Relaxed point defects in NaB13C2 (Imma)

Each is one defect in a periodic cell, named by the atoms that it adds and removes. Nearby atoms may have rearranged, and its site needn't be the most stable one. Unless it was free, the lattice is the bulk crystal's, which may come from another functional.

Na in place of one C atom (B104C15Na9, charge -1), loosely relaxed in r2SCAN:
128
Lattice="-5.6602 0 -8.0704 -5.6602 0 8.0704 0 10.9167 0" pbc="T T T"
B -5.661 7.263 -7.911
B -5.658 9.173 -7.912
B -5.661 1.043 -6.673
B -5.66 4.492 -6.613
B -5.66 1.828 -5.135
C -5.659 3.837 -5.113
Na -5.658 7.268 -5.119
Na -5.662 9.234 -5.113
B -7.009 4.542 -4.462
B -4.31 4.541 -4.462
B -7.057 0.997 -4.445
B -4.263 0.997 -4.445
B -8.543 1.862 -3.898
B -2.777 1.861 -3.899
B -8.525 3.651 -3.9
B -2.794 3.65 -3.899
B -7.065 6.185 -3.599
B -4.255 6.184 -3.598
B -7.075 10.269 -3.607
B -4.247 10.27 -3.606
C -5.661 9.66 -2.961
Na -5.661 2.748 -2.888
C -5.66 6.793 -2.946
B -5.661 8.229 -2.829
B -7.612 0.792 -2.742
B -3.711 0.791 -2.741
B -7.586 4.718 -2.745
B -3.735 4.719 -2.743
B -8.491 6.275 -2.614
B -2.83 6.275 -2.614
B -8.5 10.154 -2.622
B -2.822 10.154 -2.622
B -5.659 6.279 -1.4
B -5.66 10.153 -1.41
B -6.578 0.774 -1.286
B -4.74 0.773 -1.287
Na -8.493 2.749 -1.28
Na -2.823 2.748 -1.28
B -6.573 4.74 -1.279
B -4.746 4.74 -1.281
B -8.494 8.212 -1.163
B -2.823 8.212 -1.163
C -8.49 6.793 -1.053
C -2.827 6.794 -1.054
C -8.49 9.63 -1.066
C -2.828 9.63 -1.065
B -9.887 6.235 -0.411
B -1.432 6.234 -0.41
B -7.094 6.259 -0.407
B -4.224 6.258 -0.408
B -9.887 10.193 -0.426
B -7.094 10.168 -0.418
B -4.226 10.168 -0.418
B -1.432 10.191 -0.425
B -5.66 1.843 -0.118
B -5.661 3.665 -0.113
B -5.659 7.293 0.122
B -5.66 9.134 0.114
B -7.09 0.816 0.41
B -4.231 0.816 0.409
B -9.89 0.868 0.368
B -1.433 0.866 0.37
B -9.891 4.641 0.4
B -1.428 4.64 0.4
B -7.093 4.693 0.42
B -4.228 4.692 0.419
C -8.473 1.351 1.032
C -2.849 1.352 1.032
C -8.476 4.156 1.056
C -2.845 4.156 1.056
B -8.494 2.75 1.168
B -2.829 2.751 1.168
B -10.398 6.088 1.264
B -0.925 6.087 1.266
B -6.575 6.202 1.292
B -4.746 6.202 1.29
Na -8.531 8.227 1.303
Na -2.79 8.227 1.303
B -6.575 10.225 1.281
B -4.748 10.224 1.28
B -10.396 10.364 1.251
B -0.926 10.363 1.253
B -5.661 0.839 1.412
B -5.66 4.67 1.423
B -8.468 0.897 2.62
B -2.852 0.898 2.62
B -8.483 4.62 2.629
B -2.835 4.621 2.628
B -9.383 6.103 2.748
B -1.934 6.104 2.747
Na -5.659 8.225 2.744
B -7.574 10.246 2.743
B -3.745 10.247 2.744
B -9.377 10.349 2.74
B -1.943 10.35 2.738
B -7.583 6.186 2.751
B -3.735 6.187 2.753
B -5.659 2.76 2.861
C -5.66 1.35 2.961
C -5.659 4.17 2.981
B -7.041 0.82 3.616
B -4.28 0.821 3.617
B -7.051 4.695 3.626
B -4.267 4.695 3.626
B -8.516 7.273 3.909
B -2.805 7.274 3.909
B -8.516 9.167 3.902
B -2.806 9.167 3.901
B -7.058 6.262 4.449
B -7.054 10.167 4.438
B -4.267 10.168 4.439
B -4.262 6.262 4.45
C -5.661 6.799 5.101
C -5.661 9.621 5.086
B -5.661 8.212 5.203
B -7.552 0.757 5.313
B -3.771 0.756 5.315
Na -5.661 2.755 5.299
B -7.568 4.752 5.321
B -3.753 4.752 5.322
B -4.755 0.759 6.749
B -5.66 6.289 6.661
B -5.66 10.133 6.65
B -6.566 0.758 6.752
B -6.566 4.748 6.773
B -4.751 4.75 6.772
B -5.662 1.862 7.876
B -5.659 3.641 7.904

Na in place of one C atom (B104C15Na9, charge -3), loosely relaxed in r2SCAN:
128
Lattice="-5.6602 0 -8.0704 -5.6602 0 8.0704 0 10.9167 0" pbc="T T T"
B -5.649 7.29 -7.898
B -5.656 9.148 -7.901
B -4.741 6.162 -6.757
B -6.563 10.322 -6.764
B -4.755 10.286 -6.768
B -5.652 1 -6.662
B -6.549 6.139 -6.75
B -5.641 4.532 -6.59
Na -6.7 8.258 -5.367
B -7.569 6.1 -5.298
B -3.735 6.12 -5.294
B -3.747 10.323 -5.303
B -7.586 10.382 -5.307
B -5.654 1.771 -5.135
C -5.647 3.877 -5.102
Na -4.753 8.194 -5.059
B -7.005 4.542 -4.456
B -7.069 1.018 -4.439
B -4.268 0.967 -4.433
B -4.306 4.568 -4.449
B -2.784 1.848 -3.892
B -8.559 1.879 -3.904
B -8.531 3.649 -3.905
B -2.793 3.655 -3.89
B -7.024 6.169 -3.61
B -4.302 6.246 -3.6
B -4.311 10.197 -3.615
B -7.043 10.298 -3.623
C -5.693 6.819 -2.964
C -5.714 9.621 -2.998
Na -5.65 2.745 -2.908
B -7.617 0.825 -2.755
B -7.578 4.696 -2.754
B -3.724 0.766 -2.749
B -3.739 4.737 -2.747
B -8.464 6.246 -2.589
B -2.837 6.278 -2.611
B -6.276 8.222 -2.568
B -2.839 10.145 -2.623
B -8.486 10.197 -2.601
B -7.858 8.216 -1.539
B -5.673 10.17 -1.468
B -5.66 6.255 -1.446
B -10.403 0.734 -1.295
B -6.574 0.801 -1.293
B -4.746 0.776 -1.297
Na -2.824 2.744 -1.283
Na -8.495 2.752 -1.26
B -6.559 4.709 -1.279
B -4.74 4.729 -1.282
B -10.39 4.776 -1.27
B -2.824 8.21 -1.183
C -8.428 6.83 -1.09
C -8.446 9.598 -1.111
C -2.828 9.626 -1.061
C -2.817 6.794 -1.047
B -7.108 10.201 -0.453
B -7.097 6.222 -0.435
B -4.229 6.249 -0.419
B -9.827 6.318 -0.408
B -1.416 6.255 -0.382
B -9.84 10.111 -0.425
B -4.243 10.172 -0.436
B -1.428 10.172 -0.4
B -5.651 1.85 -0.116
B -5.644 3.652 -0.104
B -5.655 7.272 0.115
B -5.663 9.15 0.103
B -9.884 0.811 0.39
B -7.091 0.83 0.402
B -4.23 0.819 0.4
B -1.424 0.84 0.392
B -9.877 4.694 0.423
B -7.083 4.675 0.419
B -4.216 4.685 0.418
B -1.408 4.67 0.43
C -8.483 1.346 1.048
C -2.844 1.353 1.029
Na -8.465 8.236 0.975
C -8.477 4.156 1.071
C -2.825 4.16 1.061
B -8.517 2.748 1.183
B -2.807 2.752 1.167
Na -3.098 8.233 1.204
B -6.57 6.188 1.282
B -4.749 6.185 1.291
B -6.579 10.234 1.266
B -4.762 10.242 1.276
B -5.666 0.849 1.406
B -5.654 4.657 1.423
B -8.484 0.877 2.63
B -2.856 0.915 2.624
B -8.485 4.631 2.642
B -2.825 4.622 2.635
B -7.582 10.241 2.738
B -3.752 10.268 2.745
B -7.579 6.184 2.75
B -3.73 6.177 2.757
Na -5.738 8.219 2.757
B -5.669 2.759 2.867
C -5.675 1.352 2.959
C -5.656 4.166 2.987
B -7.048 0.813 3.618
B -4.29 0.835 3.62
B -7.046 4.696 3.634
B -4.265 4.692 3.635
B -2.851 7.244 3.935
B -8.451 7.261 3.936
B -8.455 9.171 3.927
B -2.862 9.217 3.926
B -7.049 10.168 4.448
B -7.045 6.258 4.463
B -4.251 6.253 4.468
B -4.27 10.19 4.454
C -5.651 6.798 5.112
C -5.659 9.622 5.095
B -5.634 8.212 5.213
B -7.558 0.746 5.324
B -3.772 0.775 5.324
Na -5.649 2.764 5.33
B -3.742 4.746 5.334
B -7.565 4.759 5.337
B -5.636 6.308 6.685
B -5.646 10.114 6.672
B -6.558 0.74 6.772
B -6.549 4.767 6.799
B -5.648 1.844 7.905
B -5.641 3.663 7.936

Na in place of one C atom (B104C15Na9, charge +2, atomic moments summing to 0.7 μB), loosely relaxed in r2SCAN:
128
Lattice="-5.6602 0 -8.0704 -5.6602 0 8.0704 0 10.9167 0" pbc="T T T"
B -5.669 7.255 -7.942
B -5.653 9.126 -7.921
B -4.777 6.116 -6.797
B -6.541 10.26 -6.758
B -4.752 10.253 -6.758
B -5.643 0.949 -6.66
B -5.676 4.529 -6.667
B -3.782 6.102 -5.355
Na -5.671 8.136 -5.352
B -5.849 2.167 -5.3
B -7.535 10.242 -5.322
C -5.716 3.746 -5.138
B -4.296 4.541 -4.502
B -7.071 4.575 -4.488
B -4.079 0.681 -4.395
B -7.067 0.866 -4.431
B -2.784 3.617 -3.954
B -8.558 1.828 -3.921
B -7.058 6.202 -3.67
B -4.294 6.174 -3.673
B -7.022 10.147 -3.637
B -4.247 10.059 -3.617
C -5.669 6.741 -3.027
C -5.651 9.575 -2.982
B -5.667 8.151 -2.901
Na -4.703 2.668 -2.772
B -3.73 4.73 -2.782
B -7.635 4.774 -2.777
B -3.69 0.624 -2.715
B -7.598 0.684 -2.734
Na -6.639 2.767 -2.726
B -2.844 6.244 -2.661
B -8.51 6.286 -2.658
B -2.791 10.028 -2.614
B -8.479 10.084 -2.626
B -5.672 6.266 -1.455
B -5.647 10.07 -1.424
B -10.398 0.721 -1.291
B -6.559 0.693 -1.289
B -4.73 0.674 -1.283
B -6.596 4.747 -1.318
B -4.756 4.729 -1.324
Na -2.585 2.738 -1.219
Na -8.745 2.768 -1.216
B -8.499 8.183 -1.177
B -2.817 8.165 -1.17
C -8.507 6.77 -1.088
C -2.845 6.752 -1.106
C -8.488 9.598 -1.056
C -2.795 9.579 -1.034
B -4.238 6.232 -0.452
B -9.903 6.232 -0.432
B -7.107 6.24 -0.447
B -1.446 6.228 -0.432
B -9.871 10.149 -0.395
B -7.082 10.11 -0.42
B -4.208 10.101 -0.413
B -1.414 10.142 -0.392
B -5.668 3.633 -0.164
B -5.65 1.798 -0.146
B -5.667 7.259 0.087
B -5.649 9.077 0.105
B -9.864 0.822 0.413
B -7.074 0.766 0.402
B -4.215 0.765 0.403
B -1.431 0.816 0.414
B -9.906 4.649 0.378
B -1.446 4.648 0.381
B -7.105 4.664 0.371
B -4.241 4.665 0.372
C -2.836 1.316 1.046
C -8.5 4.125 0.997
C -2.852 4.132 1.019
C -8.452 1.308 1.062
B -8.461 2.726 1.163
B -2.867 2.73 1.157
B -4.758 6.168 1.246
B -0.914 6.119 1.276
B -6.588 6.162 1.251
Na -8.521 8.135 1.263
Na -2.8 8.178 1.281
B -6.552 10.168 1.273
B -4.732 10.175 1.278
B -5.645 0.794 1.401
B -5.672 4.632 1.374
B -8.439 0.782 2.578
B -2.825 0.835 2.595
B -8.502 4.589 2.573
B -2.854 4.622 2.582
B -7.604 6.143 2.705
B -1.908 6.123 2.717
B -3.743 6.172 2.707
Na -5.655 8.135 2.724
B -7.552 10.145 2.734
B -9.391 10.172 2.744
B -3.714 10.186 2.739
B -5.657 2.715 2.83
C -5.668 4.126 2.928
C -5.647 1.3 2.958
B -7.017 0.744 3.606
B -4.263 0.775 3.611
B -7.059 4.65 3.578
B -4.293 4.68 3.583
B -8.515 7.214 3.871
B -2.816 7.259 3.871
B -8.48 9.042 3.894
B -2.799 9.105 3.888
B -8.413 1.787 4.127
B -2.908 3.655 4.13
B -7.072 6.214 4.403
B -4.281 6.25 4.404
B -7.032 10.086 4.437
B -4.245 10.122 4.437
C -5.689 6.767 5.046
C -5.632 9.59 5.112
B -5.661 8.17 5.188
B -7.545 0.684 5.319
B -3.746 0.708 5.323
Na -5.651 2.737 5.265
B -7.573 4.721 5.284
B -3.781 4.755 5.29
B -5.677 6.282 6.63
B -6.578 4.741 6.747
B -4.771 4.75 6.745
B -5.644 10.107 6.666
B -6.553 0.72 6.783
B -5.647 1.853 7.896
B -5.669 3.641 7.888

Na in place of one C atom (B104C15Na9, charge -2, atomic moments summing to 0.7 μB), loosely relaxed in r2SCAN:
128
Lattice="-5.6602 0 -8.0704 -5.6602 0 8.0704 0 10.9167 0" pbc="T T T"
B -5.654 7.288 -7.894
B -5.647 9.158 -7.891
B -6.559 6.121 -6.756
B -4.753 6.153 -6.762
B -5.599 1.016 -6.658
B -6.536 10.336 -6.743
B -5.65 4.523 -6.614
Na -6.73 8.219 -5.399
B -7.577 6.078 -5.307
B -3.753 6.108 -5.303
B -3.728 10.298 -5.307
B -7.551 10.383 -5.289
B -5.757 1.967 -5.193
C -5.676 3.801 -5.127
Na -4.766 8.207 -5.071
B -7.028 4.527 -4.46
B -4.314 4.55 -4.461
B -4.227 0.874 -4.435
B -7.047 1.034 -4.393
B -8.557 1.883 -3.884
B -2.797 1.851 -3.903
B -8.543 3.645 -3.902
B -2.808 3.65 -3.902
B -7.032 6.158 -3.619
B -4.32 6.238 -3.611
B -4.305 10.168 -3.599
B -7.024 10.294 -3.607
C -5.707 6.818 -2.98
C -5.704 9.62 -2.973
Na -5.672 2.772 -2.849
B -7.588 4.693 -2.758
B -3.753 4.73 -2.756
B -7.606 0.832 -2.729
B -3.736 0.763 -2.739
B -8.474 6.243 -2.598
B -2.849 6.269 -2.621
B -6.281 8.218 -2.566
B -2.83 10.14 -2.611
B -8.471 10.196 -2.588
B -5.67 6.26 -1.457
B -7.861 8.216 -1.538
B -5.663 10.172 -1.449
B -10.392 0.74 -1.291
B -6.565 0.804 -1.273
B -4.745 0.779 -1.283
Na -8.502 2.771 -1.259
Na -2.829 2.764 -1.276
B -6.568 4.714 -1.286
B -4.75 4.734 -1.29
B -10.398 4.782 -1.282
B -2.819 8.215 -1.184
C -8.439 6.831 -1.102
C -2.828 6.797 -1.061
C -8.433 9.601 -1.095
C -2.813 9.632 -1.043
B -7.105 6.227 -0.446
B -9.836 6.321 -0.417
B -4.24 6.254 -0.431
B -1.426 6.257 -0.393
B -9.824 10.118 -0.416
B -7.097 10.202 -0.437
B -4.23 10.177 -0.423
B -1.413 10.182 -0.382
B -5.642 1.857 -0.104
B -5.649 3.659 -0.108
B -5.66 7.277 0.109
B -5.653 9.153 0.112
B -9.859 0.825 0.389
B -7.074 0.832 0.417
B -4.213 0.826 0.413
B -1.405 0.858 0.416
B -9.884 4.697 0.408
B -7.09 4.681 0.408
B -4.227 4.693 0.407
B -1.42 4.669 0.413
C -8.485 4.159 1.05
C -2.838 4.166 1.043
Na -8.45 8.198 0.975
C -8.464 1.35 1.06
C -2.823 1.361 1.051
B -8.5 2.756 1.176
B -2.819 2.764 1.164
Na -3.137 8.212 1.196
B -6.58 6.189 1.272
B -4.757 6.187 1.281
B -6.563 10.235 1.278
B -4.742 10.247 1.288
B -10.396 10.293 1.308
B -5.65 0.853 1.42
B -5.663 4.662 1.414
B -8.47 0.867 2.618
B -2.83 0.922 2.637
B -8.496 4.623 2.627
B -2.842 4.61 2.626
B -7.591 6.178 2.741
B -3.74 6.169 2.75
Na -5.734 8.199 2.747
B -7.567 10.232 2.747
B -3.724 10.269 2.756
B -5.666 2.757 2.866
C -5.662 1.349 2.979
C -5.668 4.164 2.972
B -7.042 0.813 3.626
B -4.274 0.835 3.635
B -7.057 4.688 3.622
B -4.278 4.687 3.628
B -8.467 7.25 3.928
B -2.847 7.233 3.926
B -8.456 9.155 3.931
B -2.84 9.212 3.93
B -7.057 6.248 4.452
B -4.259 6.25 4.458
B -7.045 10.164 4.455
B -4.251 10.189 4.465
C -5.663 6.799 5.096
C -5.651 9.627 5.107
B -5.638 8.211 5.209
B -7.564 0.752 5.331
B -3.76 0.774 5.336
Na -5.642 2.772 5.326
B -3.753 4.746 5.328
B -7.576 4.751 5.326
B -5.645 6.315 6.676
B -5.636 10.125 6.681
B -6.549 0.754 6.785
B -6.558 4.769 6.786
B -5.63 1.86 7.904
B -5.642 3.668 7.922

B in place of one Na atom (B105C16Na7, charge +2), relaxed in r2SCAN:
128
Lattice="-5.6602 0 -8.0704 -5.6602 0 8.0704 0 10.9167 0" pbc="T T T"
B -5.656 7.275 -7.965
B -5.652 9.1 -7.965
B -5.65 0.825 -6.66
B -5.653 4.634 -6.655
B -7.566 6.182 -5.337
Na -5.646 8.188 -5.338
B -7.566 10.196 -5.342
C -5.65 1.314 -5.107
B -5.649 2.73 -5.083
C -5.652 4.147 -5.101
B -7.036 0.793 -4.474
B -4.263 0.792 -4.46
B -7.037 4.668 -4.469
B -4.265 4.67 -4.456
B -8.496 1.82 -3.954
B -8.496 3.641 -3.951
B -2.816 1.821 -3.939
B -2.816 3.644 -3.938
B -7.048 6.244 -3.641
B -4.251 6.239 -3.64
B -7.047 10.133 -3.646
B -4.249 10.14 -3.644
C -5.654 6.766 -2.984
C -5.652 9.612 -2.989
B -5.656 8.189 -2.87
B -7.613 0.742 -2.824
B -3.711 0.74 -2.781
B -7.615 4.717 -2.818
B -3.712 4.722 -2.779
B -8.488 6.278 -2.635
B -2.818 6.274 -2.641
B -8.486 10.099 -2.64
B -2.816 10.106 -2.645
B -5.647 6.202 -1.478
B -5.646 10.18 -1.484
B -4.674 0.746 -1.332
B -6.548 0.917 -1.33
Na -8.831 2.728 -1.304
B -6.257 2.742 -1.271
Na -2.792 2.73 -1.338
B -6.547 4.553 -1.32
B -4.673 4.718 -1.327
B -8.46 8.188 -1.182
B -2.831 8.188 -1.192
C -8.477 6.767 -1.075
C -2.829 6.773 -1.078
C -8.474 9.611 -1.081
C -2.828 9.604 -1.085
B -9.887 6.246 -0.425
B -7.12 6.204 -0.436
B -4.21 6.243 -0.438
B -1.429 6.243 -0.424
B -9.884 10.13 -0.429
B -4.208 10.14 -0.443
B -1.427 10.131 -0.426
B -7.119 10.177 -0.444
B -5.596 1.768 -0.058
B -5.592 3.699 -0.05
B -5.682 7.239 0.043
B -5.682 9.142 0.04
B -9.885 0.78 0.395
B -7.117 0.78 0.439
B -4.175 0.777 0.399
B -1.417 0.784 0.396
B -9.888 4.679 0.4
B -7.116 4.684 0.448
B -4.174 4.691 0.407
B -1.419 4.674 0.399
C -8.491 1.322 1.046
C -2.812 1.317 1.045
C -8.491 4.141 1.052
C -2.814 4.143 1.052
B -8.501 2.731 1.17
B -2.797 2.73 1.155
B -10.407 6.18 1.275
B -6.571 6.186 1.27
B -4.738 6.181 1.263
B -0.901 6.179 1.276
Na -8.554 8.188 1.29
Na -2.748 8.188 1.27
B -10.403 10.197 1.271
B -6.571 10.196 1.264
B -4.736 10.204 1.259
B -0.897 10.197 1.273
B -5.656 0.8 1.436
B -5.653 4.668 1.444
B -8.487 0.817 2.607
B -2.82 0.809 2.597
B -8.489 4.649 2.611
B -2.821 4.653 2.602
B -9.4 6.18 2.736
B -7.58 6.187 2.729
B -3.728 6.193 2.735
Na -5.666 8.19 2.746
B -9.397 10.199 2.732
B -7.577 10.195 2.726
B -3.728 10.184 2.73
B -5.646 2.731 2.87
C -5.648 1.317 2.963
C -5.649 4.145 2.968
B -7.05 0.785 3.604
B -4.256 0.78 3.602
B -7.052 4.68 3.606
B -4.257 4.682 3.605
B -8.486 7.278 3.896
B -2.82 7.275 3.9
B -8.482 9.103 3.896
B -2.821 9.103 3.898
B -7.043 6.25 4.428
B -4.262 6.252 4.432
B -7.042 10.131 4.425
B -4.261 10.127 4.428
C -5.653 6.777 5.081
C -5.652 9.6 5.074
B -5.653 8.189 5.19
B -7.563 0.722 5.298
B -3.746 0.718 5.302
Na -5.741 2.731 5.308
B -7.564 4.741 5.301
B -3.748 4.742 5.306
B -5.659 6.279 6.638
B -5.657 10.096 6.634
B -6.566 0.718 6.766
B -4.754 0.71 6.764
B -6.567 4.74 6.769
B -4.755 4.749 6.768
B -5.654 1.813 7.935
B -5.655 3.645 7.937

B in place of one Na atom (B105C16Na7, charge -2), loosely relaxed in r2SCAN:
128
Lattice="-5.6602 0 -8.0704 -5.6602 0 8.0704 0 10.9167 0" pbc="T T T"
B -5.65 7.27 -7.955
B -5.648 9.105 -7.955
B -6.554 6.178 -6.786
B -6.552 10.198 -6.787
B -5.638 0.854 -6.627
B -5.641 4.605 -6.624
B -7.575 6.215 -5.324
B -3.735 6.183 -5.315
Na -5.637 8.188 -5.317
B -7.573 10.164 -5.326
B -3.734 10.193 -5.317
C -5.647 1.31 -5.11
C -5.652 4.15 -5.107
B -5.948 2.729 -4.611
B -6.991 0.729 -4.508
B -4.294 0.793 -4.453
B -6.994 4.737 -4.505
B -4.295 4.666 -4.451
B -8.462 1.77 -3.941
B -2.838 1.812 -3.917
B -2.838 3.647 -3.916
B -8.463 3.692 -3.934
B -7.056 6.243 -3.609
B -4.258 6.239 -3.619
B -7.054 10.135 -3.612
B -4.256 10.136 -3.62
B -7.05 2.72 -3.381
C -5.657 6.778 -2.967
C -5.656 9.599 -2.972
B -5.656 8.189 -2.863
B -3.749 0.72 -2.752
B -3.75 4.738 -2.751
B -9.392 0.715 -2.738
B -7.54 0.805 -2.722
B -9.393 4.745 -2.736
B -7.542 4.656 -2.722
B -8.479 6.286 -2.622
B -2.826 6.271 -2.619
B -8.476 10.096 -2.623
B -2.824 10.105 -2.621
B -5.657 6.27 -1.409
B -5.654 10.102 -1.411
B -10.402 0.723 -1.288
B -6.56 0.716 -1.276
B -4.751 0.727 -1.301
B -0.905 0.725 -1.284
Na -3.011 2.729 -1.329
B -10.403 4.735 -1.286
B -6.561 4.739 -1.277
B -4.752 4.729 -1.3
B -0.907 4.733 -1.282
Na -8.424 2.73 -1.228
B -8.494 8.187 -1.184
B -2.823 8.187 -1.167
C -8.481 6.773 -1.06
C -2.823 6.774 -1.055
C -8.478 9.602 -1.064
C -2.82 9.6 -1.059
B -9.879 6.238 -0.412
B -7.083 6.243 -0.407
B -4.223 6.235 -0.412
B -1.424 6.241 -0.409
B -9.876 10.135 -0.413
B -7.08 10.13 -0.407
B -4.22 10.136 -0.414
B -1.422 10.134 -0.41
B -5.652 1.814 -0.131
B -5.653 3.64 -0.13
B -5.65 7.273 0.13
B -5.649 9.098 0.13
B -9.88 0.788 0.414
B -7.083 0.783 0.415
B -4.221 0.785 0.407
B -1.412 0.786 0.415
B -9.883 4.671 0.417
B -7.085 4.672 0.416
B -4.223 4.67 0.409
B -1.414 4.672 0.418
C -8.48 1.317 1.064
C -2.818 1.314 1.051
C -8.483 4.141 1.067
C -2.819 4.145 1.055
B -8.506 2.729 1.193
B -2.793 2.729 1.161
B -10.404 6.176 1.285
B -6.565 6.181 1.291
B -4.746 6.181 1.287
Na -8.476 8.187 1.278
Na -2.817 8.188 1.281
B -10.401 10.199 1.282
B -6.563 10.191 1.291
B -4.741 10.191 1.286
B -5.649 0.812 1.413
B -5.651 4.641 1.414
B -8.492 0.811 2.625
B -2.812 0.784 2.597
B -8.493 4.648 2.628
B -2.814 4.679 2.599
B -3.732 6.194 2.743
Na -5.659 8.187 2.747
B -3.73 10.186 2.741
B -7.573 6.182 2.752
B -7.572 10.194 2.751
B -5.653 2.73 2.869
C -5.651 1.318 2.976
C -5.652 4.142 2.98
B -7.055 0.784 3.624
B -4.248 0.8 3.619
B -7.055 4.677 3.627
B -4.25 4.664 3.621
B -8.48 7.274 3.919
B -2.85 7.283 3.919
B -8.479 9.102 3.918
B -2.85 9.098 3.918
B -7.05 6.244 4.452
B -4.253 6.238 4.464
B -7.048 10.133 4.45
B -4.252 10.14 4.461
C -5.653 6.773 5.098
C -5.653 9.604 5.094
B -5.639 8.189 5.203
B -7.582 0.726 5.322
Na -5.714 2.729 5.338
B -7.582 4.734 5.323
B -5.653 6.269 6.656
B -5.651 10.107 6.654
B -5.647 1.817 7.952
B -5.649 3.642 7.955

B in place of one Na atom (B105C16Na7, charge -4), relaxed in r2SCAN:
128
Lattice="-5.6602 0 -8.0704 -5.6602 0 8.0704 0 10.9167 0" pbc="T T T"
B -5.66 7.247 -7.965
B -5.652 9.137 -7.947
B -6.559 10.215 -6.786
B -4.746 10.218 -6.766
B -5.669 4.596 -6.66
B -5.653 0.869 -6.604
B -3.74 6.158 -5.328
Na -5.643 8.191 -5.349
B -7.57 10.128 -5.317
B -3.723 10.213 -5.3
C -5.661 1.319 -5.056
C -5.665 4.139 -5.134
B -5.849 2.736 -4.607
B -7 0.667 -4.469
B -7.013 4.781 -4.546
B -4.271 0.8 -4.418
B -4.287 4.65 -4.446
B -8.416 1.689 -3.901
B -2.833 1.828 -3.916
B -2.844 3.617 -3.934
B -4.244 6.219 -3.627
B -7.05 6.262 -3.638
B -7.038 10.079 -3.602
B -4.225 10.149 -3.597
B -7.089 3.079 -3.493
C -5.655 6.77 -2.997
C -5.624 9.587 -2.956
B -5.612 8.179 -2.864
B -7.569 4.714 -2.773
B -3.742 4.706 -2.756
B -9.397 0.69 -2.735
B -7.549 0.68 -2.726
B -3.724 0.743 -2.727
B -2.813 6.226 -2.611
B -8.512 6.273 -2.622
B -8.493 10.068 -2.594
B -2.794 10.145 -2.585
B -2.185 8.19 -1.515
B -5.641 6.283 -1.429
B -5.623 10.093 -1.396
B -10.402 0.747 -1.268
B -6.531 0.714 -1.275
B -4.717 0.716 -1.272
B -0.9 0.782 -1.258
B -6.526 4.732 -1.283
B -4.73 4.74 -1.298
B -0.919 4.674 -1.289
Na -8.524 2.69 -1.216
B -8.508 8.188 -1.156
Na -2.876 2.72 -1.083
C -8.498 6.766 -1.082
C -2.779 6.806 -1.113
C -2.759 9.568 -1.083
C -8.481 9.594 -1.017
B -4.18 6.316 -0.45
B -9.904 6.226 -0.429
B -1.458 6.179 -0.442
B -7.092 6.252 -0.425
B -7.069 10.127 -0.391
B -4.161 10.061 -0.42
B -9.89 10.151 -0.394
B -1.438 10.198 -0.412
B -5.634 1.791 -0.117
B -5.641 3.658 -0.129
B -5.667 7.294 0.098
B -5.653 9.087 0.121
B -4.186 0.725 0.441
B -9.879 0.802 0.439
B -7.06 0.775 0.434
B -1.472 4.592 0.418
B -9.891 4.659 0.403
B -7.086 4.676 0.405
B -4.207 4.734 0.41
B -1.452 0.867 0.457
C -8.485 4.136 1.039
Na -2.851 8.198 1.007
C -8.461 1.318 1.074
C -2.856 1.347 1.124
C -2.881 4.111 1.082
B -8.468 2.727 1.196
B -0.914 6.159 1.249
B -10.418 6.16 1.271
B -6.574 6.199 1.275
B -4.76 6.244 1.255
Na -8.458 8.203 1.323
B -4.732 10.136 1.291
B -6.549 10.173 1.308
B -5.622 0.773 1.449
B -5.645 4.685 1.415
B -3.448 2.725 1.518
B -5.014 2.722 2.526
B -2.855 4.73 2.546
B -2.81 0.737 2.606
B -8.468 0.828 2.644
B -8.488 4.619 2.615
B -7.574 6.155 2.749
B -1.941 6.242 2.713
B -3.757 6.254 2.736
B -3.728 10.125 2.774
B -7.552 10.214 2.777
C -5.619 4.106 2.917
C -5.586 1.346 2.959
Na -5.658 8.195 3.002
B -4.274 0.71 3.621
B -6.999 0.856 3.619
B -7.022 4.595 3.591
B -4.326 4.762 3.572
B -8.48 7.243 3.912
B -2.826 7.286 3.934
B -8.469 9.129 3.928
B -2.816 9.067 3.953
B -2.907 3.758 4.103
B -7.038 6.179 4.449
B -4.325 6.319 4.461
B -4.298 10.046 4.491
B -7.018 10.191 4.477
Na -5.761 2.717 5.09
C -5.714 6.807 5.124
C -5.693 9.566 5.153
B -7.566 0.775 5.326
B -7.583 4.678 5.298
B -3.79 4.767 5.298
B -6.292 8.189 5.557
B -5.679 6.225 6.621
B -5.662 10.152 6.65
B -4.765 4.705 6.775
B -5.641 1.837 7.981
B -5.652 3.618 7.956
